Relaxed point defects in Mg3Ge3Al2P8 (P-4)

Each is one defect in a periodic cell, named by the atoms that it adds and removes. Nearby atoms may have rearranged, and its site needn't be the most stable one. Unless it was free, the lattice is the bulk crystal's, which may come from another functional.

Mg in place of one Al atom (Al15Ge24Mg25P64, charge -1), relaxed in r2SCAN:
128
Lattice="0 11.3426 -10.7634 11.3426 0 -10.7634 -11.3426 0 -10.7634" pbc="T T T"
Mg 0.01 8.511 -29.568
P 1.48 10.03 -28.194
Al -0.001 5.673 -26.906
Al 2.832 8.515 -26.91
Al -0.026 11.323 -26.877
P 1.319 7.156 -25.616
P -1.341 9.825 -25.617
P 4.363 9.854 -25.622
Ge 0 8.506 -24.231
Mg -2.837 11.34 -24.247
P 1.405 4.111 -22.868
P -1.396 7.225 -22.869
P 4.27 7.238 -22.877
P -4.274 9.788 -22.869
P 1.411 9.794 -22.892
P 7.075 9.786 -22.881
Ge -2.816 2.84 -21.516
Ge 2.836 2.836 -21.505
Mg 0.007 5.671 -21.504
Mg 5.656 5.673 -21.513
Ge -2.834 8.507 -21.528
Ge 2.834 8.526 -21.541
Mg -11.328 11.341 -21.514
P 1.576 1.389 -20.162
P -1.549 4.258 -20.162
P 4.097 4.281 -20.16
P -4.112 7.069 -20.186
P 1.569 7.109 -20.2
P 7.233 7.076 -20.179
P -7.24 9.905 -20.199
P -1.558 9.945 -20.184
P 4.12 9.95 -20.188
P 9.782 9.939 -20.177
Ge -2.839 0.001 -18.819
Mg -5.67 2.834 -18.814
Mg 0.017 2.838 -18.79
Mg 5.655 2.832 -18.789
Ge -8.507 5.672 -18.827
Ge -2.834 5.672 -18.821
Ge 2.803 5.701 -18.822
Ge 8.508 5.672 -18.819
Mg -5.668 8.505 -18.807
Mg -0.002 8.507 -18.806
Mg 5.661 8.502 -18.805
Ge -8.475 11.311 -18.823
P 4.253 1.229 -17.498
P 1.418 4.441 -17.498
P -1.487 1.306 -17.439
P -4.189 4.353 -17.441
P 7.157 4.366 -17.438
P -7.159 6.985 -17.436
P -1.511 7.011 -17.438
P 4.19 6.985 -17.431
P 9.863 6.99 -17.443
P -4.161 10.003 -17.438
P 1.488 10.03 -17.437
P 7.15 10.025 -17.443
Al -0.018 5.693 -16.175
Al 8.506 8.507 -16.153
Al -5.654 11.32 -16.176
Al -2.828 2.838 -16.149
Mg 2.835 2.835 -16.147
Al 8.497 2.833 -16.149
Al -5.669 5.672 -16.145
Al 5.696 5.691 -16.114
Al -2.836 8.507 -16.144
Al 2.837 8.499 -16.146
Al 5.672 11.341 -16.143
P -4.357 1.491 -14.857
P 6.983 1.485 -14.863
P -6.987 4.182 -14.853
P -1.313 4.185 -14.864
P 10.028 4.179 -14.859
P -4.352 7.155 -14.85
P 1.308 7.159 -14.858
P 7.012 7.187 -14.853
P -1.319 9.857 -14.852
P 4.352 9.858 -14.853
P 1.228 1.421 -14.798
P 4.442 4.25 -14.8
Mg 2.83 0.015 -13.503
Ge -5.671 2.836 -13.462
Ge -0.03 2.803 -13.466
Ge 5.701 2.87 -13.467
Mg -8.505 5.672 -13.477
Mg -2.83 5.66 -13.49
Mg 2.842 5.656 -13.503
Mg 8.51 5.673 -13.485
Ge -5.672 8.508 -13.474
Ge 0.001 8.507 -13.474
Ge 5.672 8.509 -13.468
P 9.949 1.549 -12.106
P -7.076 1.561 -12.105
P -1.438 1.565 -12.092
P 4.28 1.572 -12.135
P -4.278 4.123 -12.105
P 1.392 4.1 -12.134
P 7.109 4.107 -12.093
P -1.404 7.229 -12.117
P 4.26 7.221 -12.128
P 1.401 9.776 -12.113
Mg 0 0.006 -10.778
Mg 5.672 0.015 -10.776
Ge -2.854 2.834 -10.753
Ge 2.836 2.837 -10.788
Mg -0.002 5.656 -10.775
Mg 5.673 5.665 -10.779
Ge -2.836 8.509 -10.768
Ge 2.838 8.489 -10.777
Mg -5.678 0 -10.741
P -4.121 1.414 -9.4
P 1.564 1.406 -9.425
P 7.239 1.402 -9.42
P -1.568 4.269 -9.418
P 4.108 4.266 -9.423
P 1.552 7.064 -9.426
Ge -2.838 -0.001 -8.058
Ge 2.836 0.001 -8.065
Mg -0.001 2.837 -8.051
P -1.483 1.319 -6.679
P 4.186 1.315 -6.676
P 1.484 4.357 -6.676
Al -0.002 0 -5.382
Al 2.835 2.836 -5.383
P 1.315 1.489 -4.089
Mg -2.84 0.011 -2.727
Mg 2.835 -0.001 -2.714
Ge -0.001 2.837 -2.699

Al in place of one Ge atom (Al17Ge23Mg24P64, charge -1), relaxed in r2SCAN:
128
Lattice="0 11.3426 -10.7634 11.3426 0 -10.7634 -11.3426 0 -10.7634" pbc="T T T"
Mg 0.003 8.511 -29.566
Ge 2.803 11.338 -29.583
P 1.49 10.008 -28.18
Al -0.001 11.335 -26.908
P 1.316 7.153 -25.616
P 4.358 9.848 -25.62
P -1.319 9.852 -25.612
Mg 2.836 11.339 -24.255
Ge -0.004 2.868 -24.236
Ge 0.001 8.5 -24.231
P 1.381 4.105 -22.89
P -1.4 7.227 -22.869
P 4.269 7.218 -22.878
P -4.271 9.787 -22.869
P 1.405 9.784 -22.878
P 7.077 9.784 -22.879
Mg 0.007 0.02 -21.505
Ge -2.822 2.836 -21.529
Al 2.835 2.837 -21.526
Mg -5.671 5.676 -21.523
Mg 0.024 5.661 -21.545
Mg 5.663 5.651 -21.505
Ge -8.506 8.52 -21.528
Ge -2.835 8.507 -21.534
Ge 2.834 8.496 -21.528
Ge 8.506 8.508 -21.523
Mg 0 11.338 -21.523
P 1.568 1.377 -20.169
P -1.545 4.267 -20.177
P 4.103 4.295 -20.168
P -4.107 7.077 -20.176
P 1.564 7.077 -20.169
P 7.231 7.074 -20.184
P -7.235 9.938 -20.169
P -1.564 9.937 -20.174
P 4.111 9.939 -20.181
P 9.782 9.94 -20.182
Ge -2.833 0.002 -18.821
Mg -5.667 2.836 -18.799
Mg 0.031 2.807 -18.822
Mg 5.64 2.864 -18.822
Ge -8.511 5.675 -18.816
Ge -2.828 5.666 -18.828
Ge 2.867 5.677 -18.819
Ge 8.502 5.67 -18.821
Mg -5.674 8.509 -18.806
Mg 0.002 8.504 -18.805
Mg 5.669 8.502 -18.803
Ge 2.838 11.339 -18.815
P -1.481 1.316 -17.438
P 4.179 1.309 -17.443
P -4.18 4.361 -17.438
P 1.49 4.363 -17.443
P 7.15 4.356 -17.439
P -7.152 6.984 -17.434
P -1.487 6.985 -17.436
P 4.18 7.007 -17.416
P 9.856 6.988 -17.441
P -4.187 10.03 -17.436
P 1.479 10.031 -17.434
P 7.157 10.026 -17.441
Al 5.66 0.002 -16.151
Al -2.827 2.834 -16.155
Al 2.835 2.836 -16.159
Al 0.009 5.669 -16.151
Al -5.665 0.001 -16.141
Al -8.508 2.836 -16.133
Al -5.674 5.662 -16.138
Al 5.67 5.679 -16.145
Al 11.335 5.67 -16.141
Al -8.51 8.497 -16.138
Al -2.837 8.507 -16.146
Al 2.836 8.517 -16.138
Al 8.506 8.507 -16.145
P -4.337 1.493 -14.875
P 1.315 1.488 -14.857
P 6.983 1.483 -14.86
P -6.981 4.177 -14.851
P -1.313 4.188 -14.861
P 4.354 4.183 -14.857
P 10.007 4.177 -14.877
P -4.358 7.161 -14.855
P 1.311 7.166 -14.855
P -1.315 9.852 -14.857
P 4.354 9.861 -14.854
P 6.989 7.161 -14.848
Mg -8.481 0.029 -13.467
Mg -2.842 0.002 -13.485
Ge -5.668 2.805 -13.472
Ge -0.004 2.835 -13.473
Ge 5.674 2.837 -13.473
Mg -8.533 5.642 -13.468
Mg -2.838 5.668 -13.486
Mg 2.835 5.675 -13.492
Mg 8.514 5.668 -13.485
Ge -5.676 8.504 -13.463
Ge 0.003 8.512 -13.463
Ge 5.67 8.515 -13.468
P -7.053 1.569 -12.126
P -1.403 1.558 -12.11
P 4.269 1.559 -12.116
P 9.939 1.562 -12.125
P -4.267 4.11 -12.124
P 1.402 4.114 -12.116
P 7.074 4.114 -12.11
P -1.407 7.231 -12.116
P 4.266 7.231 -12.115
P 1.401 9.797 -12.115
Mg -5.695 0.011 -10.782
Mg 5.675 0 -10.76
Ge -2.849 2.836 -10.765
Ge 2.836 2.837 -10.764
Mg -0.005 5.671 -10.76
P -4.126 1.405 -9.415
P 1.562 1.402 -9.412
P 7.234 1.407 -9.415
P -1.563 4.265 -9.413
P 4.11 4.27 -9.411
P 1.56 7.075 -9.419
Ge -2.845 0.005 -8.064
Mg -0.003 2.834 -8.035
P -1.493 1.311 -6.675
P 4.187 1.316 -6.671
P 1.483 4.356 -6.671
Al 0.001 0.01 -5.374
Al -2.846 2.838 -5.392
P 1.309 1.493 -4.086
Mg -2.833 0.004 -2.723
